Relaxed crystal structures

SrPrCuGaO5 (Cc), relaxed in r2SCAN:
{"group": "Cc", "cell": {"a": 17.336, "b": 5.524, "c": 5.309, "beta": 107.57}, "sites": [["Sr", "4a", 0, 0.2353, 0], ["Pr", "4a", 0.2142, 0.2674, 0.2117], ["Cu", "4a", 0.1083, 0.2481, 0.6076], ["Ga", "4a", 0.3605, 0.1827, 0.8189], ["O", "4a", 0.1123, 0.4943, 0.3567], ["O", "4a", 0.1236, -0.0013, 0.3745], ["O", "4a", 0.2626, 0.3161, 0.8], ["O", "4a", 0.353, 0.1312, 0.4562], ["O", "4a", 0.4618, 0.2907, 0.9798]]}
